Relaxed crystal structures

LiVOF4 (P-1), relaxed in r2SCAN:
{"group": "P-1", "cell": {"a": 5.104, "b": 5.218, "c": 6.961, "alpha": 110.7, "beta": 96.9, "gamma": 104.6}, "sites": [["Li", "2i", 0.4913, 0.7029, 0.224], ["V", "1a", 0, 0, 0], ["V", "1g", 0, -0.5, 0.5], ["O", "2i", 0.0411, 0.791, 0.7481], ["F", "2i", -0.1878, 0.662, 0.3653], ["F", "2i", 0.2324, 0.8627, 0.1226], ["F", "2i", 0.3012, 0.301, 0.0245], ["F", "2i", 0.6787, 0.2972, 0.5353]]}

KVOF4 (P21/c), relaxed in r2SCAN:
{"group": "P2_1/c", "cell": {"a": 5.511, "b": 13.468, "c": 5.452, "beta": 95.66}, "sites": [["K", "4e", 0.2293, 0.1196, 0.0134], ["V", "4e", 0.2922, 0.6453, 0.9767], ["O", "4e", 0.2117, 0.5834, 0.1996], ["F", "4e", 0.0255, 0.7181, 0.8824], ["F", "4e", 0.2107, 0.564, 0.7179], ["F", "4e", 0.3958, 0.1078, 0.5317], ["F", "4e", 0.4225, 0.7436, 0.6434]]}

CsVOF4 (Pnma), relaxed in r2SCAN:
{"group": "Pnma", "cell": {"a": 5.549, "b": 6.247, "c": 14.083}, "sites": [["Cs", "4c", 0.0269, 0.25, 0.1302], ["V", "4c", 0.5018, 0.25, 0.8626], ["O", "4c", 0.1933, 0.25, 0.5548], ["F", "4c", 0.2038, 0.25, 0.7407], ["F", "4c", 0.2244, 0.25, 0.9288], ["F", "8d", 0.0361, 0.0325, 0.3394]]}

VO(PO4) (P4/nmm), relaxed in r2SCAN:
{"group": "P4/nmm", "origin": 2, "cell": {"a": 6.178, "c": 4.309}, "sites": [["V", "2c", 0.25, 0.25, 0.1173], ["P", "2a", 0.75, 0.25, 0], ["O", "2c", 0.25, 0.25, 0.7538], ["O", "8i", 0.25, 0.5487, 0.209]]}
